Relaxed surfaces of Co2ZrSn (Fm-3m)

Miller indices refer to the conventional cell with roughly a = 6.2 Å. A slab's termination, or an adsorbate's site, needn't be the most stable one. Unless it was free, the lattice is the bulk crystal's, which may come from another functional.

A (110) slab (10 Co, 5 Sn and 5 Zr atoms, net moment 10.5 μB), relaxed in r2SCAN:
20
Lattice="4.4274 0 0 0 6.2613 0 0 0 23.8548" pbc="T T F"
Sn 0 3.131 7.394
Zr 0 0 7.507
Co 2.214 1.595 7.592
Co 2.214 4.666 7.592
Sn 2.214 0 9.72
Co 0 1.54 9.673
Zr 2.214 3.131 9.721
Co 0 4.722 9.673
Zr 0 0 11.927
Co 2.214 1.558 11.927
Sn 0 3.131 11.927
Co 2.214 4.703 11.927
Sn 2.214 0 14.135
Zr 2.214 3.131 14.134
Co 0 1.54 14.182
Co 0 4.722 14.182
Zr 0 0 16.348
Co 2.214 1.595 16.263
Co 2.214 4.666 16.263
Sn 0 3.131 16.461

A (331) slab (32 Co, 16 Sn and 16 Zr atoms, net moment 35.7 μB), relaxed in r2SCAN:
64
Lattice="8.8548 0 0 2.2137 9.6493 0 0 0 26.4916" pbc="T T F"
Zr 2.214 9.506 7.659
Sn 2.225 6.483 8.038
Co 4.364 7.981 8.013
Co 8.924 7.959 8.018
Sn 6.634 6.562 8.205
Co 4.419 5.122 8.651
Co 8.866 5.181 8.67
Zr 2.176 3.565 8.939
Zr 6.68 3.572 8.94
Co 8.851 1.992 9.292
Co 4.429 2.1 9.328
Sn 2.267 0.518 9.577
Sn 6.587 0.516 9.573
Co 6.64 8.623 9.922
Co 2.215 8.644 9.981
Zr 4.416 7.107 10.42
Zr 8.867 7.112 10.426
Co 2.213 5.548 10.71
Co 6.644 5.548 10.728
Sn 4.426 4.071 11.093
Sn 8.857 4.055 11.091
Co 2.212 2.558 11.406
Co 6.642 2.566 11.396
Zr 4.424 1.007 11.788
Zr 8.858 1 11.802
Co 4.426 9.156 12.163
Co 8.857 9.159 12.158
Sn 6.64 7.618 12.53
Sn 2.215 7.606 12.551
Co 4.435 6.091 12.907
Co 8.847 6.084 12.907
Zr 2.216 4.57 13.24
Zr 6.639 4.571 13.252
Co 4.42 3.051 13.584
Co 8.863 3.058 13.585
Sn 6.639 1.536 13.941
Sn 2.215 1.524 13.962
Co 2.212 9.632 14.334
Co 6.643 9.635 14.329
Zr 4.43 8.134 14.703
Zr 8.851 8.141 14.689
Co 2.213 6.575 15.095
Co 6.643 6.583 15.086
Sn 4.429 5.07 15.399
Sn 8.853 5.087 15.4
Co 2.211 3.594 15.764
Co 6.642 3.593 15.782
Zr 4.439 2.035 16.072
Zr 8.843 2.029 16.065
Co 6.64 0.498 16.51
Co 2.215 0.518 16.569
Sn 2.268 8.626 16.919
Sn 6.588 8.624 16.914
Co 4.426 7.042 17.164
Co 8.859 7.15 17.2
Zr 2.175 5.569 17.552
Zr 6.679 5.576 17.552
Co 4.435 4.02 17.841
Co 8.844 3.96 17.822
Sn 2.221 2.579 18.286
Co 4.491 1.161 18.479
Co 8.786 1.183 18.474
Sn 6.63 2.658 18.454
Zr 8.854 9.285 18.833

A (531) slab (20 Co, 10 Sn and 10 Zr atoms, net moment 22.7 μB), relaxed in r2SCAN with the first 16 atoms held:
40
Lattice="7.6685 0 0 -1.2781 7.5613 0 0 0 25.319" pbc="T T F"
Sn 1.278 6.697 10.675
Co 1.278 1.512 10.94
Zr 0 3.889 11.204
Co 6.39 6.265 11.469
Sn 6.39 1.08 11.733
Co 5.112 3.457 11.998
Zr 3.834 5.833 12.263
Co 3.834 0.648 12.527
Sn 2.556 3.025 12.792
Co 1.278 5.401 13.056
Zr 1.278 0.216 13.321
Co 0 2.592 13.586
Sn 6.39 4.969 13.85
Co 5.112 7.345 14.115
Zr 5.112 2.16 14.379
Co 3.834 4.537 14.644
Sn 5.141 0.807 7.563
Co 3.737 3.019 7.921
Zr 2.562 5.62 8.077
Co 2.627 0.496 8.385
Sn 1.195 2.81 8.438
Co 0.11 5.189 8.871
Zr -1.264 7.552 9.077
Co 6.385 2.365 9.292
Sn 5.154 4.722 9.537
Co 3.835 7.066 9.895
Zr 3.832 1.95 10.19
Co 2.564 4.359 10.367
Sn 2.552 6.897 14.869
Co 2.563 1.679 15.211
Zr 1.264 4.114 15.384
Co -0.001 6.505 15.755
Sn -0.043 1.288 16.054
Co 6.452 3.643 16.266
Zr 5.088 6.033 16.476
Co 4.969 0.871 16.697
Sn 3.87 3.26 17.119
Co 2.501 5.552 17.14
Zr 2.55 0.464 17.443
Co 1.2 3.139 17.601

A (531) slab (20 Co, 10 Sn and 10 Zr atoms, net moment 22.5 μB), relaxed in r2SCAN with the first 16 atoms held:
40
Lattice="7.6685 0 0 -1.2781 7.5613 0 0 0 25.319" pbc="T T F"
Zr 3.834 5.833 10.675
Co 3.834 0.648 10.94
Sn 2.556 3.025 11.204
Co 1.278 5.401 11.469
Zr 1.278 0.216 11.733
Co 0 2.592 11.998
Sn 6.39 4.969 12.263
Co 5.112 7.345 12.527
Zr 5.112 2.16 12.792
Co 3.834 4.537 13.056
Sn 2.556 6.913 13.321
Co 2.556 1.728 13.586
Zr 1.278 4.105 13.85
Co 0 6.481 14.115
Sn 0 1.296 14.379
Co 6.39 3.673 14.644
Zr -1.251 7.506 7.658
Co 6.341 2.26 7.891
Sn 5.109 4.707 7.934
Co 3.978 7.111 8.35
Zr 3.808 1.928 8.59
Co 2.633 4.339 8.903
Sn 1.32 6.688 9.023
Co 1.231 1.54 9.307
Zr 0.014 3.908 9.573
Co 6.385 6.298 9.853
Sn 6.39 1.087 10.211
Co 5.106 3.43 10.381
Zr 5.111 6.061 14.908
Co 5.13 0.922 15.15
Sn 3.803 3.307 15.461
Co 2.556 5.644 15.707
Zr 2.544 0.436 15.949
Co 1.33 2.748 16.244
Sn 0.073 5.151 16.554
Co 6.315 7.506 16.733
Zr 6.381 2.398 16.968
Co 5.199 4.824 17.146
Sn 3.796 7.17 17.519
Co 3.842 1.983 17.645

A (210) slab (32 Co, 16 Sn and 16 Zr atoms, net moment 38.6 μB), relaxed in r2SCAN:
64
Lattice="7.6685 0 0 -2.5562 11.4316 0 0 0 26.2006" pbc="T T F"
Co 2.82 4.179 7.719
Co 3.974 6.469 7.684
Sn 1.261 6.294 8.095
Sn 6.338 0.608 8.173
Zr 0.06 3.424 8.239
Zr 2.626 9.097 8.247
Co 5.074 2.905 8.827
Co 6.338 5.686 8.823
Co 0.173 8.579 8.923
Co 1.34 11.351 8.941
Sn 2.588 2.245 9.522
Sn 5.188 7.999 9.521
Zr -1.287 10.857 9.539
Zr 3.836 5.146 9.738
Co 0.022 1.739 10.248
Co 1.225 4.524 10.263
Co 2.566 7.495 10.288
Co 3.838 10.252 10.261
Zr 5.111 1.152 10.989
Sn 6.377 4.002 11.003
Zr 0.014 6.847 10.972
Sn 1.285 9.721 11.029
Co 2.525 0.543 11.64
Co 3.82 3.389 11.728
Co 5.158 6.331 11.736
Co -1.273 9.165 11.651
Zr 1.281 2.855 12.394
Sn 2.549 5.738 12.421
Zr 3.85 8.568 12.4
Sn 5.096 11.422 12.381
Co 6.396 2.279 13.098
Co -0.006 5.152 13.102
Co 1.271 8.003 13.1
Co 2.563 10.859 13.1
Sn 3.842 1.692 13.78
Zr 5.11 4.576 13.807
Sn -1.262 7.44 13.82
Zr -0.016 10.294 13.8
Co 1.233 1.099 14.464
Co 2.57 4.042 14.472
Co 5.108 9.697 14.549
Co 3.865 6.887 14.561
Zr 6.377 0.583 15.229
Sn 0.013 3.428 15.198
Zr 1.28 6.278 15.211
Sn 2.549 9.141 15.172
Co 5.165 2.906 15.938
Co -0.004 8.61 15.94
Co 1.268 11.367 15.913
Co 6.368 5.692 15.953
Zr 2.555 2.284 16.463
Sn 3.802 5.185 16.679
Zr 5.121 8.005 16.661
Sn -1.353 10.863 16.679
Co 2.495 7.511 17.259
Co 3.661 10.283 17.278
Co 0.053 1.744 17.377
Co 1.317 4.526 17.374
Zr 6.331 4.006 17.962
Sn 0.052 6.822 18.028
Zr 1.208 9.765 17.953
Sn 5.129 1.136 18.105
Co 2.417 0.961 18.517
Co 3.571 3.252 18.481

A (331) slab (16 Co, 8 Sn and 8 Zr atoms, net moment 17.6 μB), relaxed in r2SCAN with the first 12 atoms held:
32
Lattice="4.4274 0 0 2.2137 9.6493 0 0 0 26.1325" pbc="T T F"
Co 2.214 8.634 11.091
Zr 4.427 7.11 11.45
Co 2.214 5.586 11.809
Sn 4.427 4.063 12.168
Co 2.214 2.539 12.528
Zr 4.427 1.016 12.887
Co 4.427 9.141 13.246
Sn 2.214 7.618 13.605
Co 4.427 6.094 13.964
Zr 2.214 4.571 14.323
Co 4.427 3.047 14.682
Sn 2.214 1.524 15.041
Co 2.214 4.388 7.659
Sn 4.427 2.947 7.818
Co 2.214 1.559 8.313
Zr 2.214 9.642 8.617
Co 4.427 8.144 9.029
Sn 2.214 6.605 9.192
Co 4.427 5.086 9.545
Zr 2.214 3.563 10.064
Co 4.427 1.979 10.375
Sn 2.214 0.506 10.755
Co 4.427 0.032 15.435
Zr 4.427 8.135 15.747
Co 2.214 6.59 16.162
Sn 4.427 5.055 16.483
Co 2.214 3.562 16.826
Zr 4.427 2.079 17.201
Co 2.214 0.463 17.478
Sn 2.214 8.678 17.994
Co 4.427 7.123 18.178
Zr 2.214 5.552 18.47

A (211) slab (18 Co, 9 Sn and 9 Zr atoms, net moment 20.5 μB), relaxed in r2SCAN:
36
Lattice="4.4274 0 0 0 10.8449 0 0 0 25.2247" pbc="T T F"
Sn 2.214 9.09 7.482
Zr 2.214 3.631 7.595
Co 2.214 0.916 7.652
Co 2.214 6.474 7.675
Co 0 2.702 8.714
Sn 0 5.426 8.668
Co 0 8.073 8.674
Zr 0 0.008 8.758
Co 2.214 4.495 10.01
Sn 2.214 1.806 10.089
Zr 2.214 7.242 10.067
Co 2.214 9.962 10.072
Co 0 0.889 11.317
Zr 0 3.621 11.327
Co 0 6.319 11.324
Sn 0 9.033 11.322
Zr 2.214 0 12.612
Co 2.214 2.713 12.604
Sn 2.214 5.422 12.612
Co 2.214 8.132 12.621
Sn 0 1.812 13.902
Co 0 4.526 13.901
Zr 0 7.224 13.898
Co 0 9.956 13.907
Sn 2.214 9.038 15.136
Co 2.214 0.883 15.152
Zr 2.214 3.603 15.157
Co 2.214 6.35 15.214
Co 0 8.142 16.511
Zr 0 10.837 16.467
Co 0 2.772 16.551
Sn 0 5.419 16.557
Co 2.214 4.371 17.549
Zr 2.214 7.214 17.63
Co 2.214 9.929 17.572
Sn 2.214 1.755 17.743

A (210) slab (16 Co, 8 Sn and 8 Zr atoms, net moment 19.3 μB), relaxed in r2SCAN with the first 12 atoms held:
32
Lattice="6.2613 0 0 -3.1307 7.0004 0 0 0 25.5006" pbc="T T F"
Zr 0 5.6 11
Sn 3.131 5.6 11
Co -1.565 3.5 11.7
Co 1.565 3.5 11.7
Zr 0 1.4 12.4
Sn 3.131 1.4 12.4
Co -1.565 6.3 13.1
Co 1.565 6.3 13.1
Sn 0 4.2 13.8
Zr 3.131 4.2 13.8
Co 1.565 2.1 14.5
Co 4.696 2.1 14.5
Co 1.844 2.311 7.652
Co 4.417 2.311 7.652
Zr 0 0.075 8.212
Sn 0 6.966 8.152
Co -1.615 4.859 8.83
Co 1.615 4.859 8.83
Sn 0 2.857 9.536
Zr 3.131 2.808 9.691
Co 1.506 0.68 10.256
Co 4.755 0.68 10.256
Sn 0 0 15.157
Zr 0 6.988 15.179
Co -1.589 4.892 15.915
Co 1.589 4.892 15.915
Zr 0 2.81 16.622
Sn 3.131 2.725 16.667
Co 1.512 0.581 17.239
Co 4.749 0.581 17.239
Zr 3.131 5.522 17.898
Sn 0 5.642 18.032

A (221) slab (20 Co, 10 Sn and 10 Zr atoms, net moment 22.2 μB), relaxed in r2SCAN:
40
Lattice="4.4274 0 0 0 13.2823 0 0 0 25.4355" pbc="T T F"
Co 2.214 4.271 7.686
Sn 0 2.833 7.994
Zr 2.214 9.703 8.172
Co 2.214 1.521 8.64
Co 0 8.17 8.631
Sn 2.214 6.654 8.945
Zr 0 13.225 9.05
Co 0 5.161 9.46
Co 2.214 11.812 9.604
Sn 0 10.368 10.095
Zr 2.214 3.692 10.162
Co 0 2.157 10.632
Co 2.214 8.881 10.591
Zr 0 7.364 11.139
Sn 2.214 0.733 11.162
Co 0 12.574 11.635
Co 2.214 5.927 11.663
Sn 0 4.424 12.186
Zr 2.214 11.068 12.195
Co 0 9.606 12.684
Co 2.214 2.938 12.752
Zr 0 1.476 13.24
Sn 2.214 8.12 13.249
Co 0 6.617 13.773
Co 2.214 13.253 13.801
Zr 2.214 5.181 14.296
Sn 0 11.812 14.274
Co 0 3.663 14.845
Co 2.214 10.387 14.804
Sn 2.214 2.177 15.341
Zr 0 8.853 15.274
Co 0 0.733 15.831
Co 2.214 7.384 15.975
Zr 2.214 12.602 16.385
Sn 0 5.89 16.49
Co 2.214 4.374 16.804
Co 0 11.023 16.796
Zr 0 2.841 17.264
Sn 2.214 9.712 17.441
Co 0 8.273 17.75
